Relaxed structures from a DFT study of Sb on Ga's site in Ga2O3 (C2/m)

They can include metastable forms and reference structures, such as a clean host or a free molecule. Learned potentials proposed many of the starting structures, and made any amorphous part.

A periodic cell (Ga67O102Sb), relaxed in r2SCAN:
170
Lattice="-3.3555 -4.5596 -11.2827 -1.3864 -12.1589 5.6413 -10.8701 6.0794 -5.6413" pbc="T T T"
Ga -13.522 -1.507 -15.258
Ga -13.526 1.522 -15.249
O -13.039 -4.545 -13.487
O -13.046 -1.514 -13.489
O -13.057 1.516 -13.481
Ga -10.187 -3.039 -12.944
Ga -10.176 -0.001 -12.943
O -9.197 -4.558 -12.658
O -9.189 -1.524 -12.657
Ga -13.39 -6.054 -12.304
Ga -13.401 -3.032 -12.332
Ga -13.407 -0.004 -12.328
O -11.508 -6.065 -11.627
O -5.403 -4.561 -11.619
O -11.517 -3.036 -11.64
O -11.514 -0.012 -11.637
O -13.583 -7.605 -10.919
O -7.453 -6.078 -10.926
O -13.567 -4.552 -10.917
O -7.451 -3.042 -10.938
O -13.574 -1.522 -10.931
Ga -11.689 -10.634 -10.224
Ga -11.687 -7.604 -10.235
Ga -5.567 -6.07 -10.231
Ga -11.678 -4.561 -10.236
Ga -5.573 -3.041 -10.226
Ga -11.68 -1.529 -10.241
Ga -11.676 1.479 -10.237
O -9.778 -7.598 -9.903
O -3.654 -6.073 -9.898
O -9.775 -4.559 -9.899
O -9.769 -1.523 -9.907
O -9.765 1.506 -9.9
Ga -8.784 -9.116 -9.62
Ga -8.785 -6.08 -9.624
Ga -8.779 -3.043 -9.627
Ga -8.77 -0.009 -9.615
O -12.052 -12.152 -9.066
O -12.043 -9.115 -9.067
O -5.917 -7.582 -9.079
O -12.036 -6.083 -9.085
O -5.927 -4.557 -9.073
O -12.03 -3.043 -9.087
O -5.922 -1.526 -9.074
O -12.038 -0.023 -9.073
O -12.025 2.981 -9.073
O -8.301 -9.126 -7.851
O -8.324 -6.075 -7.852
O -8.32 -3.051 -7.854
O -8.34 -12.151 -7.838
O -8.29 -0.003 -7.846
Ga -5.438 -10.626 -7.307
Ga -11.564 -9.124 -7.299
Ga -5.431 -7.602 -7.313
Ga -11.555 -6.11 -7.323
Ga -5.446 -4.569 -7.308
Ga -11.556 -3.016 -7.323
Ga -5.44 -1.528 -7.308
Ga -11.561 -0.002 -7.303
Ga -11.562 3.026 -7.302
Ga -5.429 -13.629 -7.236
O -4.421 -12.126 -6.98
O -10.575 -10.641 -7.007
O -4.435 -9.114 -7.019
O -10.553 -7.617 -7.017
O -4.444 -6.082 -7.024
O -10.615 -4.562 -6.971
O -4.457 -3.053 -7.022
O -10.551 -1.509 -7.02
O -10.563 1.512 -7.013
O -10.549 4.527 -6.975
Ga -8.666 -13.678 -6.696
Ga -8.666 -10.638 -6.683
Ga -8.646 -7.609 -6.699
Ga -8.676 -4.562 -6.69
Ga -2.551 -3.055 -6.681
Ga -8.646 -1.52 -6.699
Ga -8.655 1.511 -6.685
O -12.932 -6.273 -6.084
O -6.783 -13.681 -5.977
O -6.772 -10.646 -6.003
O -12.9 -9.162 -5.994
O -6.758 -7.617 -6.008
O -6.775 -4.564 -6.007
O -6.764 -1.515 -6.002
O -6.77 1.519 -5.99
O -8.829 -12.164 -5.28
O -8.826 -9.13 -5.282
O -8.789 -6.113 -5.312
O -2.705 -4.578 -5.282
O -8.79 -3.012 -5.313
O -2.72 -1.557 -5.288
O -8.829 0.007 -5.281
O -8.825 3.036 -5.271
Ga -6.951 -12.157 -4.584
Ga -6.941 -9.123 -4.597
Ga -13.059 -7.692 -4.609
Ga -6.924 -6.079 -4.615
Ga -6.921 -3.041 -4.611
Ga -6.954 -0.005 -4.594
Ga -6.948 3.046 -4.582
O -5.043 -15.21 -4.302
O -5.038 -12.161 -4.26
O -5.033 -9.126 -4.269
O -5.034 -6.073 -4.284
O -5.031 -3.047 -4.265
O -5.054 -0.024 -4.257
O -11.157 1.536 -4.268
O -11.132 -7.596 -4.241
O -10.878 -4.56 -4.157
O -11.135 -1.525 -4.247
Ga -4.056 -13.691 -3.989
Ga -4.036 -10.644 -3.977
Ga -10.157 -9.136 -3.97
Ga -4.05 -7.597 -4.002
Ga -4.034 -4.563 -3.977
Ga -4.034 -1.528 -3.974
Ga -10.166 0.018 -3.975
Ga -10.025 -6.142 -3.93
Ga -10.025 -2.977 -3.932
O -7.317 -4.558 -3.45
O -7.298 -10.638 -3.436
O -7.308 -7.592 -3.448
O -7.317 -1.529 -3.439
O -7.289 1.519 -3.434
O -3.614 -13.714 -2.221
O -3.559 -10.638 -2.203
O -9.681 -9.131 -2.197
O -3.617 -7.566 -2.23
O -3.581 -4.553 -2.205
O -3.605 -1.528 -2.196
O -3.568 1.518 -2.224
O -9.645 -6.111 -2.145
O -9.647 -3.007 -2.148
Ga -6.832 -10.636 -1.661
Ga -6.849 -7.585 -1.67
Ga -6.854 -4.55 -1.673
Ga -6.836 -1.517 -1.669
O -11.975 -4.559 -1.451
O -5.845 -12.164 -1.395
O -5.855 -9.103 -1.397
O -5.859 -6.064 -1.384
O -5.853 -3.039 -1.379
Ga -3.945 -12.188 -1.081
Ga -3.952 -9.085 -1.084
Ga -3.948 -6.064 -1.052
Ga -3.931 -0.001 -1.056
Ga -10.035 -7.622 -1.016
Ga -10.05 -4.558 -1.041
Ga -3.943 -3.038 -1.044
O -2.065 -8.926 -0.445
O -2.033 -6.035 -0.363
O -2.036 -3.027 -0.363
O -8.157 -7.604 -0.336
O -8.166 -4.554 -0.343
O -4.217 -10.637 0.296
O -4.111 -7.558 0.347
O -10.226 -6.069 0.371
O -4.1 -4.543 0.352
Ga -2.193 -7.506 1.025
Ga -2.199 -4.52 1.034
Sb -2.152 -10.638 1.144
O -6.436 -9.097 1.386
O -6.427 -6.071 1.384
Ga -5.497 -10.64 1.658
Ga -5.423 -7.587 1.667
O -2.539 -6.021 2.202
O -2.643 -12.379 2.315
O -2.646 -8.897 2.31
Ga -2.073 -12.207 4.051
